Relaxed structures from a DFT study of these cases:
- an O vacancy with 2 N in place of 2 O beside it near the interface of amorphous SiO2 on amorphous InGaZnO4 (model 2)
- an O vacancy near the interface of amorphous SiO2 on amorphous InGaZnO4 (model 2)

They can include metastable forms and reference structures, such as a clean host or a free molecule. Learned potentials proposed many of the starting structures, and made any amorphous part.

A periodic cell (Ga20In20N2O147Si35Zn20, charge +2), relaxed in r2SCAN:
244
Lattice="11 0 0 0 11 0 0 0 26.7144" pbc="T T T"
In 8.351 5.725 0.032
In 0.032 9.028 0.102
Zn 9.041 1.174 0.248
O 7.008 1.425 0.169
O 3.555 9.022 0.205
O 7.261 3.914 0.546
Zn 10.743 3.533 0.623
O 6.69 6.86 0.755
Zn 5.907 0.126 0.939
O 6.838 9.453 0.912
Ga 2.589 10.496 1.143
O 9.776 10.573 1.052
Zn 2.685 7.539 1.273
O 9.787 7.878 1.387
Zn 2.376 2.533 1.704
O 3.964 6.194 1.711
O 4.271 0.039 1.823
O 9.578 2.415 1.827
O 1.478 9.17 1.862
O 1.05 4.058 2.032
O 9.089 5.342 2.079
O 1.664 0.831 2.223
In 8.483 9.229 2.311
Zn 10.73 6.546 2.353
Zn 10.582 0.723 2.488
In 7.916 3.437 2.589
In 5.734 6.611 2.606
O 3.504 3.261 3.025
O 1.515 6.819 2.953
In 2.847 5.205 3.2
O 6.646 2.011 3.413
O 7.483 7.613 3.451
Ga 4.628 10.231 3.478
O 9.005 10.852 3.539
O 6.79 5.043 3.671
Ga 1.673 8.571 3.671
O 3.586 8.729 3.72
In 0.084 3.569 3.797
Ga 8.524 5.981 3.832
O 6.441 10.185 3.77
Zn 4.845 2.363 4.03
Zn 1.971 0.837 4.314
O 0.166 1.583 4.253
O 9.18 4.051 4.416
O 4.471 6.207 4.432
O 10.109 6.701 4.436
O 3.927 0.579 4.537
Ga 7.395 0.683 4.468
O 0.942 9.994 4.671
O 1.567 4.619 5.097
Zn 6.943 8.632 5.107
Zn 10.097 10.947 5.205
Ga 5.771 5.104 5.358
O 1.862 7.743 5.546
Ga 3.776 7.665 5.463
O 4.613 3.6 5.61
O 8.72 1.299 5.689
O 5.11 8.958 5.946
O 8.518 9.455 5.915
Ga 2.815 3.594 6.125
In 0.314 6.294 6.112
O 6.71 6.704 6.141
O 2.311 1.8 6.175
O 6.275 0.951 6.262
In 9.067 3.263 6.412
O 7.056 4.191 6.471
Ga 1.174 9.443 6.491
In 4.426 10.992 6.532
O 4.063 6.594 7.048
O 0.031 10.931 7.01
O 9.593 5.325 7.162
Zn 7.924 0.453 7.323
O 2.783 9.82 7.255
Ga 0.919 1.501 7.372
Zn 6.172 2.668 7.398
O 10.896 3.016 7.45
Ga 7.764 5.772 7.356
O 10.96 8.261 7.437
Zn 5.602 7.72 7.502
Ga 9.137 8.768 7.453
O 2.924 3.995 7.914
O 8.091 2.316 8.151
O 1.205 6.048 8.174
Ga 3.108 5.824 8.392
O 8.244 7.441 8.374
O 4.45 0.651 8.553
O 8.531 10.146 8.609
Zn 0.086 4.511 8.687
Zn 3.478 2.376 8.89
O 5.501 8.839 8.977
O 1.674 1.427 9.053
O 7.255 5.247 9.117
O 5.546 2.976 9.216
Ga 0.811 7.751 9.201
In 3.588 9.775 9.193
O 2.725 7.692 9.552
Zn 10.212 10.527 9.573
Ga 8.623 2.807 9.815
Ga 8.801 6.193 9.815
O 4.212 5.596 9.932
O 0.856 9.579 9.885
Ga 5.797 4.587 10.102
In 7.226 8.978 10.087
O 9.913 1.447 10.186
O 9.572 4.414 10.164
O 10.46 7.039 10.223
Ga 0.692 2.028 10.455
O 1.083 3.845 10.749
O 3.616 2.613 10.85
In 5.316 1.402 10.896
Ga 3.663 7.093 11.121
O 7.948 7.185 11.143
O 9.136 9.652 11.15
O 3.662 10.687 11.102
O 7.514 2.267 11.218
O 6.432 10.612 11.272
Ga 2.782 4.008 11.597
O 5.312 7.847 11.698
In 8.356 0.449 11.795
In 1.678 10.147 11.76
Zn 10.743 4.734 11.889
O 0.844 1.083 11.988
N 6.278 4.619 11.964
In 9.714 7.929 12.214
O 2.931 5.766 12.252
O 2.792 8.38 12.333
In 4.681 9.617 12.606
In 6.605 6.54 12.701
O 10.794 6.3 12.911
Zn 6.98 3.197 13.112
O 5.575 1.83 13.151
Zn 1.473 7.168 13.249
O 0.316 9.028 13.29
O 2.664 3.472 13.361
O 10.574 3.489 13.6
O 8.526 0.363 13.749
In 1.339 1.886 13.811
O 8.128 7.574 13.773
O 2.153 10.791 13.837
In 3.416 5.133 14.301
O 5.271 10.475 14.297
O 5.216 6.311 14.397
Si 0.963 9.934 14.513
Si 5.253 1.056 14.562
N 8.068 3.268 14.827
Si 9.63 3.812 14.833
O 10.88 0.058 14.954
O 2.163 6.617 15.099
Si 9.25 10.919 15.081
O 3.825 1.582 15.17
Si 8.192 7.989 15.353
O 8.919 9.404 15.514
O 6.289 1.492 15.74
O 1.458 2.61 15.691
O 4.041 8.318 15.701
Si 5.261 7.258 15.751
O 1.44 9.033 15.751
O 6.665 8.001 15.896
Si 7.724 2.117 16.106
O 10.097 4.614 16.134
Si 2.517 7.88 16.095
O 8.859 0.965 16.222
Si 2.968 2.495 16.175
O 3.733 4.031 16.188
O 9.058 6.945 16.203
O 4.959 6.236 16.961
Si 9.44 5.731 17.179
Si 4.5 4.785 17.469
O 7.875 2.655 17.629
O 3.002 1.995 17.685
O 2.474 7.601 17.669
O 5.771 3.951 17.901
O 8.113 5.205 17.926
O 10.499 6.189 18.291
Si 7.291 3.906 18.442
O 0.643 0.818 18.488
O 3.492 4.877 18.694
Si 1.917 1.8 18.861
O 1.321 3.221 19.342
Si 2.542 7.95 19.254
O 9.817 9.785 19.358
O 2.949 9.485 19.523
Si 10.787 0.072 19.663
Si 10.83 6.571 19.843
O 1.107 7.549 19.858
O 2.837 1.109 20.002
O 3.628 7.064 20.045
O 7.316 3.797 20.052
Si 3.756 5.47 20.196
O 9.85 1.144 20.462
O 0.103 5.175 20.632
O 9.666 7.444 20.561
Si 2.517 10.637 20.586
O 5.242 5.214 20.702
Si 9.256 9.003 20.711
O 0.919 10.546 20.71
Si 1.234 4.014 20.751
O 2.639 4.754 21.111
O 7.665 9.059 21.066
Si 6.487 4.408 21.322
Si 9.354 0.596 21.915
O 0.974 2.866 21.861
O 9.793 9.986 21.946
O 3.166 10.517 22.032
O 7.735 0.536 22.054
O 5.87 3.235 22.248
O 7.395 5.418 22.176
Si 7.205 10.001 22.333
O 5.615 9.859 22.414
O 10.027 1.523 23.052
Si 4.367 10.621 23.08
Si 0.46 2.261 23.254
O 4.851 1.114 23.437
O 9.637 4.95 23.417
O 8.824 7.36 23.394
Si 8.261 5.826 23.482
Si 5.312 2.638 23.622
O 7.808 9.67 23.816
O 1.393 1.203 24.082
O 3.97 3.392 24.208
O 0.5 3.476 24.311
O 0.941 6.014 24.32
Si 8.869 8.606 24.427
O 3.855 9.929 24.445
Si 10.786 4.893 24.524
O 6.47 2.802 24.761
O 7.513 5.563 24.865
O 3.227 7.342 24.855
O 10.294 9.146 24.901
Si 2.061 6.37 25.431
Si 4.011 8.655 25.41
O 5.599 8.333 25.475
Si 1.229 1.256 25.702
Si 3.481 3.528 25.738
O 8.186 8.06 25.838
O 2.751 4.952 25.96
O 10.222 4.921 26.073
O 10.816 1.825 26.259
O 2.41 2.35 26.297
O 1.55 10.799 26.328
Si 6.379 2.881 26.376
O 1.311 7.145 26.643
Si 6.75 8.21 26.569
O 4.779 3.168 26.694

A periodic cell (Ga20In20N2O147Si35Zn20, charge +2), relaxed in r2SCAN:
244
Lattice="11 0 0 0 11 0 0 0 26.7144" pbc="T T T"
In 8.357 5.751 0.04
In 0.011 9.029 0.082
Zn 9.02 1.167 0.221
O 6.992 1.441 0.176
O 3.545 9.025 0.194
O 7.231 3.942 0.549
Zn 10.723 3.522 0.597
O 6.671 6.876 0.743
Zn 5.89 0.14 0.939
O 6.816 9.466 0.899
O 9.745 10.563 1.02
Ga 2.562 10.504 1.114
Zn 2.664 7.55 1.261
O 9.754 7.856 1.339
Zn 2.344 2.538 1.696
O 3.939 6.201 1.702
O 4.24 0.049 1.794
O 9.55 2.416 1.797
O 1.45 9.177 1.832
O 1.021 4.068 2.004
O 9.069 5.343 2.059
O 1.631 0.833 2.185
Zn 10.706 6.546 2.326
In 8.47 9.216 2.281
Zn 10.555 0.721 2.445
In 7.883 3.432 2.565
In 5.699 6.64 2.59
O 1.479 6.83 2.938
O 3.451 3.265 3.04
In 2.803 5.215 3.175
O 6.602 1.997 3.366
O 7.447 7.624 3.445
Ga 4.576 10.223 3.442
O 8.957 10.827 3.525
O 6.74 5.056 3.629
Ga 1.636 8.581 3.644
O 3.548 8.718 3.701
In 0.037 3.582 3.761
Ga 8.486 5.985 3.797
O 6.381 10.164 3.752
Zn 4.811 2.351 3.997
O 0.127 1.601 4.215
Zn 1.925 0.84 4.271
Ga 7.34 0.658 4.422
O 9.128 4.065 4.365
O 4.405 6.207 4.447
O 10.056 6.744 4.394
O 3.874 0.576 4.489
O 0.909 10.002 4.629
O 1.517 4.639 5.042
Zn 10.07 0.028 5.149
Zn 6.887 8.644 5.11
Ga 5.733 5.115 5.306
Ga 3.715 7.666 5.476
O 1.804 7.763 5.54
O 8.64 1.312 5.632
O 4.59 3.59 5.602
Ga 2.757 3.586 6.04
O 5.031 8.965 5.957
O 8.348 9.557 6.033
O 2.284 1.787 6.147
In 0.247 6.335 6.065
O 6.626 6.738 6.112
O 6.188 0.945 6.203
In 8.979 3.254 6.353
O 7.031 4.238 6.405
Ga 1.102 9.475 6.465
In 4.344 10.99 6.482
O 10.968 10.965 6.92
O 9.527 5.34 7.049
O 3.948 6.67 7.123
Zn 6.08 2.701 7.215
Zn 7.854 0.41 7.273
Ga 0.846 1.523 7.327
O 10.838 3.046 7.312
Ga 7.721 5.826 7.305
O 2.701 9.863 7.258
O 10.893 8.307 7.422
Zn 5.564 7.722 7.504
Ga 9.092 8.848 7.517
O 2.772 4.038 7.81
O 7.968 2.285 8.084
O 1.046 6.093 8.188
O 8.255 7.431 8.338
Ga 2.912 5.824 8.353
O 4.415 0.601 8.536
Zn 10.835 4.561 8.539
O 8.43 10.161 8.72
Zn 3.355 2.473 8.825
O 1.64 1.512 8.984
O 5.371 3.071 8.98
O 7.051 5.4 9.038
O 5.458 8.814 9
Ga 0.647 7.797 9.223
In 3.536 9.693 9.163
O 2.57 7.77 9.65
Ga 8.555 2.736 9.756
Ga 8.699 6.193 9.815
Ga 5.617 4.658 9.915
O 0.554 9.58 9.947
Zn 9.936 10.648 9.916
O 9.428 4.412 9.975
O 3.846 5.476 9.972
O 9.957 1.588 10.059
In 7.143 9.023 10.154
O 10.338 7.069 10.286
In 5.273 1.25 10.364
Ga 0.689 2.12 10.407
O 3.651 2.513 10.836
O 1.179 3.833 10.993
O 3.519 10.622 11.047
O 7.331 2.096 11.055
O 7.855 7.226 11.116
Ga 3.503 7.151 11.21
O 6.17 10.573 11.342
O 8.849 9.803 11.441
Ga 3.063 4.134 11.464
In 1.557 10.102 11.702
N 5.721 4.774 11.801
O 5.167 7.872 11.755
O 0.83 1.05 11.873
In 9.652 7.974 12.226
Zn 0.088 4.76 12.269
O 2.788 5.824 12.34
In 7.79 0.433 12.373
Zn 6.254 3.211 12.512
O 2.722 8.446 12.468
In 6.518 6.504 12.606
In 4.541 9.696 12.673
O 10.795 6.421 13.014
O 3.132 3.446 13.299
O 0.309 9.178 13.317
O 6.151 1.66 13.426
In 1.719 1.97 13.444
Zn 1.448 7.254 13.428
O 8.104 7.359 13.724
O 0.008 3.388 13.793
O 2.181 10.941 13.856
O 8.642 0.161 14.154
In 3.598 5.191 14.245
O 5.373 10.448 14.377
O 5.397 6.237 14.483
Si 1.048 10.007 14.552
Si 5.553 0.991 14.802
O 2.322 6.573 15.15
O 4.076 1.623 15.248
Si 8.36 7.583 15.313
O 10.96 10.899 15.328
Si 10.815 3.215 15.406
O 9.322 8.86 15.442
Si 9.386 10.474 15.393
O 1.501 2.586 15.582
O 1.729 9.022 15.62
N 9.342 2.447 15.735
O 4.265 8.231 15.81
O 6.631 1.403 15.949
Si 5.469 7.155 15.853
O 9.085 6.335 16.012
O 6.907 7.833 16.005
Si 2.705 7.85 16.108
Si 3.067 2.496 16.155
O 3.801 4.007 16.219
O 10.796 4.452 16.458
Si 8.142 1.524 16.577
O 8.72 0.023 16.756
O 5.134 6.129 17.053
Si 9.72 5.453 17.202
Si 4.719 4.644 17.486
O 2.926 1.919 17.615
O 2.514 7.614 17.674
O 6.038 3.79 17.755
O 8.514 4.71 17.963
O 8.012 2.171 18.055
O 10.495 6.346 18.29
O 0.606 0.819 18.476
Si 7.47 3.618 18.521
O 3.748 4.659 18.743
Si 1.894 1.775 18.847
O 1.34 3.218 19.303
Si 2.594 7.928 19.262
O 9.812 9.764 19.377
O 3.023 9.451 19.569
Si 10.776 0.053 19.663
Si 10.862 6.609 19.854
O 1.167 7.55 19.894
O 2.842 1.089 19.958
O 3.685 6.982 19.958
O 7.305 3.723 20.114
Si 3.832 5.404 20.193
O 9.863 1.14 20.463
O 0.117 5.171 20.576
O 9.716 7.454 20.626
Si 2.535 10.625 20.58
Si 1.244 4.012 20.72
Si 9.266 9.002 20.745
O 0.937 10.52 20.671
O 5.282 5.232 20.807
O 2.654 4.739 21.067
O 7.673 9.053 21.083
Si 6.509 4.375 21.375
O 0.971 2.868 21.829
Si 9.35 0.608 21.917
O 7.731 0.542 22.038
O 9.804 10.005 21.962
O 3.16 10.573 22.036
O 7.435 5.382 22.196
O 5.867 3.198 22.274
Si 7.194 10.011 22.33
O 5.603 9.874 22.397
O 10.013 1.557 23.04
Si 4.36 10.625 23.089
Si 0.459 2.275 23.235
O 9.665 4.971 23.407
O 8.809 7.376 23.386
O 4.859 1.098 23.498
Si 8.283 5.832 23.493
Si 5.303 2.63 23.653
O 7.794 9.691 23.814
O 1.382 1.205 24.055
O 3.955 3.389 24.212
O 0.521 3.488 24.29
O 0.956 6.021 24.305
Si 8.856 8.621 24.42
O 3.824 9.907 24.425
Si 10.803 4.902 24.519
O 6.463 2.826 24.779
O 7.537 5.568 24.875
O 3.239 7.324 24.856
O 10.284 9.158 24.881
Si 2.061 6.368 25.431
Si 4.002 8.649 25.404
O 5.593 8.347 25.454
Si 1.209 1.253 25.676
Si 3.46 3.522 25.742
O 8.171 8.079 25.828
O 2.735 4.946 25.968
O 10.229 4.928 26.061
O 10.792 1.821 26.222
O 2.387 2.344 26.283
O 1.531 10.794 26.294
Si 6.359 2.896 26.392
O 1.3 7.149 26.628
Si 6.735 8.224 26.556
O 4.755 3.163 26.703

A periodic cell (Ga20In20N2O147Si35Zn20, charge +3, net moment 1 μB), relaxed in r2SCAN:
244
Lattice="11 0 0 0 11 0 0 0 26.7144" pbc="T T T"
O 4.73 3.19 0.006
In 8.352 5.758 0.011
In 0.024 9.044 0.07
Zn 9.009 1.22 0.216
O 6.986 1.467 0.192
O 3.554 9.036 0.195
O 7.223 3.958 0.54
Zn 10.739 3.546 0.556
O 6.676 6.883 0.73
Zn 5.865 0.135 0.865
O 6.798 9.472 0.876
O 9.73 10.611 1.035
Ga 2.559 10.513 1.091
Zn 2.666 7.553 1.231
O 9.759 7.905 1.334
Zn 2.346 2.545 1.671
O 3.936 6.193 1.662
O 4.234 0.084 1.766
O 9.583 2.446 1.808
O 1.447 9.195 1.815
O 1.037 4.094 1.959
O 9.084 5.37 2.032
O 1.611 0.846 2.158
Zn 10.713 6.576 2.291
In 8.439 9.225 2.263
Zn 10.574 0.728 2.458
In 7.895 3.458 2.543
In 5.69 6.645 2.554
O 1.479 6.845 2.929
O 3.391 3.25 3.082
In 2.793 5.224 3.124
O 6.618 2.039 3.374
O 7.439 7.644 3.417
Ga 4.607 10.244 3.398
O 9.019 10.838 3.488
O 6.756 5.077 3.592
Ga 1.649 8.601 3.611
In 0.032 3.58 3.69
O 3.572 8.741 3.666
O 6.424 10.2 3.713
Ga 8.494 6.013 3.761
Zn 4.818 2.374 3.958
Zn 1.95 0.847 4.24
O 0.144 1.609 4.204
O 9.149 4.087 4.343
Ga 7.328 0.7 4.432
O 4.418 6.217 4.4
O 10.045 6.79 4.375
O 3.9 0.586 4.455
O 0.928 10.019 4.609
O 1.505 4.65 5.005
Zn 6.92 8.664 5.077
Zn 10.078 0.007 5.163
Ga 5.753 5.137 5.261
Ga 3.746 7.691 5.415
O 1.829 7.786 5.51
O 8.657 1.31 5.613
O 4.619 3.613 5.578
O 5.071 8.989 5.91
Ga 2.775 3.625 5.975
In 0.283 6.345 5.99
O 8.409 9.571 5.979
O 6.656 6.753 6.076
O 6.207 0.944 6.191
O 2.358 1.812 6.166
In 9.014 3.249 6.315
O 7.07 4.249 6.338
Ga 1.13 9.475 6.433
In 4.36 10.987 6.433
O 0.013 10.971 6.92
O 9.576 5.337 7.013
Zn 6.103 2.729 7.129
O 3.989 6.719 7.053
Ga 7.769 5.827 7.229
O 2.723 9.873 7.237
Zn 7.875 0.45 7.279
Ga 0.904 1.519 7.309
O 10.855 3.011 7.307
O 10.909 8.327 7.41
Zn 5.598 7.755 7.464
Ga 9.108 8.866 7.487
O 2.794 4.098 7.749
O 7.986 2.326 8.075
O 1.097 6.117 8.122
Ga 2.972 5.879 8.295
O 8.266 7.436 8.29
Zn 10.899 4.576 8.421
O 4.417 0.599 8.495
Zn 3.413 2.467 8.6
O 8.429 10.165 8.695
O 5.311 3.069 8.877
O 1.738 1.554 8.974
O 7.15 5.312 8.964
O 5.481 8.835 8.975
In 3.546 9.683 9.137
Ga 0.669 7.797 9.17
O 2.572 7.775 9.614
Ga 8.673 6.212 9.747
Ga 8.567 2.736 9.756
Ga 5.623 4.658 9.779
O 4.045 5.652 9.838
Zn 9.912 10.641 9.931
O 9.97 1.581 10.031
O 9.505 4.42 9.999
O 0.492 9.521 10.009
O 10.407 6.911 10.211
In 7.138 9.053 10.168
In 5.305 1.225 10.271
Ga 0.69 2.114 10.349
O 1.238 3.857 10.809
O 7.306 2.091 11.02
O 3.508 10.643 11.008
Ga 3.586 7.118 11.137
O 7.906 7.244 11.095
O 4.206 2.767 11.216
O 6.157 10.597 11.341
Zn 10.92 5.188 11.38
O 8.824 9.83 11.447
N 6.138 4.802 11.644
Ga 2.907 3.972 11.651
O 5.224 7.905 11.726
In 1.563 10.094 11.72
O 0.941 1.082 11.804
O 3.067 5.726 12.298
In 9.648 8.018 12.257
In 7.737 0.475 12.432
Zn 5.923 3.119 12.388
O 2.734 8.392 12.397
In 6.545 6.592 12.65
In 4.525 9.709 12.637
O 10.851 6.392 12.807
O 0.293 9.107 13.334
Zn 1.444 7.232 13.368
O 6.137 1.701 13.509
O 2.795 3.434 13.452
In 1.4 1.902 13.616
O 8.162 7.324 13.741
O 2.059 10.912 13.871
O 10.735 3.078 13.999
O 8.46 10.9 14.186
In 3.46 5.146 14.363
O 5.328 6.18 14.425
O 5.282 10.446 14.358
Si 0.954 9.967 14.592
Si 5.48 0.973 14.833
O 2.212 6.602 15.127
O 4.005 1.609 15.265
O 10.824 10.863 15.308
Si 8.338 7.506 15.358
Si 9.267 10.361 15.446
Si 10.705 3.11 15.603
O 9.338 8.743 15.559
O 4.206 8.186 15.745
O 1.665 9.042 15.686
O 1.423 2.515 15.767
Si 5.413 7.113 15.799
O 6.843 7.81 15.925
O 6.527 1.295 16.03
N 9.225 2.377 16.023
O 8.944 6.208 16.059
Si 2.65 7.853 16.109
Si 3.015 2.449 16.224
O 3.738 3.98 16.258
O 10.766 4.426 16.54
Si 7.994 1.39 16.743
O 8.6 10.892 16.814
O 5.098 6.09 17
Si 9.643 5.376 17.26
Si 4.679 4.628 17.512
O 2.985 1.885 17.699
O 2.523 7.584 17.671
O 5.984 3.766 17.796
O 8.499 4.538 18.011
O 7.814 2.011 18.22
O 10.355 6.349 18.319
O 0.613 0.815 18.511
Si 7.394 3.526 18.592
O 3.71 4.707 18.764
Si 1.904 1.768 18.899
O 1.345 3.223 19.311
Si 2.549 7.936 19.257
O 9.788 9.774 19.398
O 2.962 9.468 19.544
Si 10.761 0.055 19.688
O 1.106 7.557 19.843
Si 10.803 6.614 19.86
O 2.813 1.09 20.045
O 3.63 7.017 19.998
O 7.25 3.719 20.171
Si 3.795 5.439 20.221
O 9.848 1.151 20.478
O 0.091 5.177 20.57
Si 2.497 10.605 20.609
Si 1.223 4.025 20.722
O 9.689 7.467 20.668
O 0.9 10.507 20.71
O 5.252 5.281 20.821
Si 9.239 9.015 20.766
O 2.626 4.756 21.092
O 7.645 9.069 21.094
Si 6.469 4.423 21.403
O 0.939 2.88 21.827
Si 9.322 0.627 21.93
O 7.703 0.565 22.049
O 9.766 10.021 21.987
O 3.119 10.493 22.063
O 7.413 5.442 22.19
O 5.824 3.259 22.306
Si 7.168 10.032 22.335
O 5.58 9.892 22.405
O 9.987 1.574 23.056
Si 4.331 10.633 23.09
Si 0.435 2.289 23.231
O 9.649 4.99 23.388
O 8.829 7.404 23.399
O 4.795 1.128 23.454
Si 8.277 5.866 23.481
Si 5.258 2.647 23.656
O 7.758 9.707 23.825
O 1.367 1.22 24.047
O 3.92 3.41 24.226
O 0.506 3.503 24.288
O 0.943 6.043 24.285
Si 8.841 8.658 24.419
Si 10.792 4.921 24.495
O 3.834 9.948 24.46
O 6.419 2.813 24.788
O 3.219 7.347 24.848
O 7.523 5.588 24.857
O 10.252 9.238 24.897
Si 2.043 6.387 25.414
O 5.584 8.332 25.437
Si 3.999 8.66 25.399
Si 1.194 1.261 25.664
Si 3.435 3.545 25.751
O 8.174 8.091 25.826
O 2.703 4.967 25.974
O 10.223 4.952 26.041
O 10.777 1.831 26.214
O 2.369 2.353 26.285
O 1.515 10.8 26.281
Si 6.334 2.913 26.396
Si 6.729 8.224 26.534
O 1.28 7.171 26.614

A periodic cell (Ga20In20N2O147Si35Zn20, charge +3, net moment 1 μB), relaxed in r2SCAN:
244
Lattice="11 0 0 0 11 0 0 0 26.7144" pbc="T T T"
In 8.329 5.736 0.042
O 6.934 1.444 0.139
In 10.97 9.002 0.088
Zn 8.965 1.175 0.197
O 3.498 9.026 0.171
Zn 10.692 3.505 0.567
O 7.184 3.93 0.55
O 6.658 6.866 0.751
Zn 5.823 0.13 0.869
O 6.73 9.446 0.898
O 9.645 10.556 1.034
Ga 2.514 10.489 1.078
Zn 2.639 7.532 1.23
O 9.702 7.838 1.341
Zn 2.306 2.522 1.644
O 3.906 6.17 1.673
O 4.193 0.044 1.777
O 9.535 2.387 1.803
O 1.395 9.171 1.813
O 0.984 4.056 1.975
O 1.572 0.821 2.142
O 9.038 5.307 2.065
Zn 10.664 6.517 2.313
In 8.377 9.165 2.275
Zn 10.548 0.705 2.434
In 7.852 3.396 2.552
In 5.666 6.579 2.573
O 1.44 6.805 2.913
O 3.372 3.217 3.041
In 2.757 5.185 3.127
O 6.578 1.966 3.383
Ga 4.557 10.184 3.399
O 7.407 7.571 3.46
O 8.992 10.779 3.51
O 6.717 5.01 3.634
Ga 1.582 8.551 3.612
In 0.006 3.545 3.723
O 3.497 8.697 3.671
O 6.377 10.116 3.702
Ga 8.458 5.932 3.808
Zn 4.765 2.32 3.943
Zn 1.924 0.774 4.189
O 0.168 1.588 4.264
Ga 7.289 0.608 4.426
O 9.104 4.003 4.366
O 4.381 6.163 4.415
O 10.018 6.699 4.4
O 3.841 0.527 4.476
O 0.863 9.966 4.622
O 1.474 4.609 5.022
Zn 10.097 0.014 5.138
Zn 6.862 8.578 5.106
Ga 5.713 5.078 5.303
Ga 3.665 7.617 5.42
O 1.749 7.727 5.517
O 8.627 1.218 5.616
O 4.57 3.558 5.559
O 5.011 8.888 5.882
Ga 2.738 3.611 6.009
In 0.202 6.292 6.061
O 8.298 9.445 6.087
O 6.189 0.781 6.159
O 6.603 6.632 6.181
O 2.405 1.781 6.346
In 8.979 3.179 6.344
O 7.015 4.146 6.404
In 4.319 10.862 6.444
Ga 1.066 9.412 6.46
O 10.967 10.931 6.917
Zn 6.097 2.544 7.021
O 9.477 5.267 7.066
O 3.903 6.651 7.068
Zn 7.877 0.279 7.284
O 10.826 2.982 7.317
O 2.667 9.782 7.255
Ga 0.835 1.471 7.355
Ga 7.652 5.68 7.405
O 10.841 8.266 7.444
Zn 5.514 7.683 7.471
Ga 9.015 8.695 7.57
O 2.745 4.076 7.786
O 7.97 2.175 8.073
O 1.002 6.082 8.187
Ga 2.871 5.856 8.329
Zn 3.308 2.251 8.362
O 8.177 7.267 8.441
O 4.371 0.473 8.508
Zn 10.839 4.524 8.499
O 5.186 2.833 8.675
O 8.43 10.034 8.761
O 5.473 8.852 8.897
O 1.635 1.526 9.046
O 6.982 5.131 9.182
Ga 0.628 7.786 9.241
In 3.519 9.64 9.18
Ga 5.369 4.375 9.611
O 2.57 7.717 9.601
Ga 8.528 2.697 9.739
O 3.937 5.53 9.888
Ga 8.732 6.093 9.908
O 9.469 4.342 9.953
O 0.598 9.569 9.988
Zn 9.911 10.555 9.975
O 9.909 1.527 10.157
In 7.087 8.888 10.203
In 5.245 1.182 10.32
O 10.331 7.066 10.312
Ga 0.634 2.111 10.447
O 1.27 3.801 11.019
O 7.256 2.187 11.051
O 4.64 3.253 11.091
Ga 3.614 7.141 11.113
O 3.606 10.711 11.064
O 7.906 7.081 11.234
O 6.208 10.544 11.304
O 5.311 7.877 11.48
O 8.828 9.72 11.48
Ga 3.039 4.121 11.611
In 1.634 10.124 11.736
O 0.935 1.078 11.902
O 3.058 5.845 12.345
In 9.746 7.947 12.292
In 7.773 0.436 12.357
Zn 0.207 4.699 12.425
O 2.828 8.446 12.36
Zn 6.131 3.213 12.502
In 4.645 9.575 12.731
In 6.575 6.74 12.798
O 10.998 6.427 13.009
O 6.033 1.544 13.329
N 5.796 4.867 13.305
O 0.389 9.146 13.329
O 2.986 3.487 13.372
Zn 1.645 7.261 13.466
In 1.689 1.912 13.597
O 10.989 3.35 13.851
O 8.246 7.46 13.852
O 2.227 10.887 13.875
O 8.649 0.187 14.126
O 5.186 7.575 14.161
In 3.907 5.27 14.299
O 5.36 10.399 14.466
Si 1.066 9.993 14.585
Si 5.516 0.974 14.775
O 4.031 1.601 15.233
O 2.575 6.688 15.174
O 10.992 10.997 15.254
Si 9.412 10.567 15.382
Si 10.845 3.302 15.479
Si 8.423 7.719 15.454
O 9.435 8.961 15.552
O 1.494 2.62 15.677
O 1.693 9.026 15.694
N 9.322 2.59 15.808
Si 5.452 7.646 15.756
O 6.614 1.487 15.872
O 6.965 8.05 16.114
Si 3.094 2.516 16.182
O 3.87 3.984 16.173
O 9.07 6.448 16.178
O 5.212 6.062 16.264
Si 2.699 7.914 16.282
O 10.866 4.591 16.45
O 4.234 8.467 16.405
Si 8.086 1.609 16.58
O 8.731 0.137 16.729
Si 4.827 4.829 17.265
Si 9.805 5.536 17.285
O 2.981 1.957 17.651
O 6.153 4.095 17.734
O 2.28 7.59 17.79
O 7.888 2.22 18.054
O 8.694 4.687 18.072
O 10.587 6.422 18.369
O 0.624 0.841 18.463
O 3.851 5.098 18.487
Si 7.516 3.707 18.551
Si 1.898 1.816 18.844
O 1.313 3.265 19.25
Si 2.52 8.016 19.342
O 9.841 9.773 19.373
O 2.928 9.561 19.542
Si 10.764 0.098 19.647
O 2.825 1.176 19.999
Si 10.879 6.664 19.951
O 3.696 7.154 20.017
O 7.326 3.755 20.142
Si 3.89 5.565 20.056
O 1.157 7.631 20.1
O 9.797 1.175 20.396
O 0.152 5.213 20.64
Si 2.495 10.711 20.604
Si 1.294 4.061 20.671
O 5.33 5.307 20.659
O 9.679 7.483 20.669
Si 9.255 9.042 20.744
O 0.897 10.647 20.723
O 2.74 4.773 20.858
O 7.657 9.111 21.057
Si 6.484 4.442 21.35
O 1.07 2.933 21.815
Si 9.323 0.667 21.873
O 7.707 0.6 22.038
O 9.771 10.063 21.954
O 3.128 10.599 22.052
O 5.782 3.299 22.249
O 7.37 5.456 22.209
Si 7.173 10.062 22.306
O 5.581 9.92 22.365
O 10.023 1.636 22.954
Si 4.349 10.664 23.078
Si 0.477 2.318 23.181
O 9.598 4.975 23.407
O 8.799 7.404 23.411
O 4.843 1.144 23.468
Si 8.239 5.869 23.501
Si 5.253 2.684 23.621
O 7.747 9.721 23.798
O 1.355 1.224 24.024
O 3.893 3.411 24.192
O 0.497 3.509 24.267
O 0.885 6.047 24.286
Si 8.801 8.663 24.424
O 3.844 9.946 24.43
Si 10.753 4.907 24.5
O 6.411 2.881 24.756
O 3.162 7.358 24.816
O 7.494 5.61 24.886
O 10.219 9.23 24.908
Si 2.003 6.386 25.399
O 5.536 8.291 25.448
Si 3.959 8.656 25.377
Si 1.156 1.25 25.64
Si 3.401 3.539 25.718
O 8.125 8.121 25.832
O 2.68 4.967 25.944
O 10.192 4.918 26.051
O 10.731 1.807 26.191
O 2.325 2.355 26.262
O 1.475 10.793 26.266
Si 6.303 2.909 26.367
Si 6.681 8.206 26.545
O 1.25 7.155 26.614
O 4.696 3.172 26.684
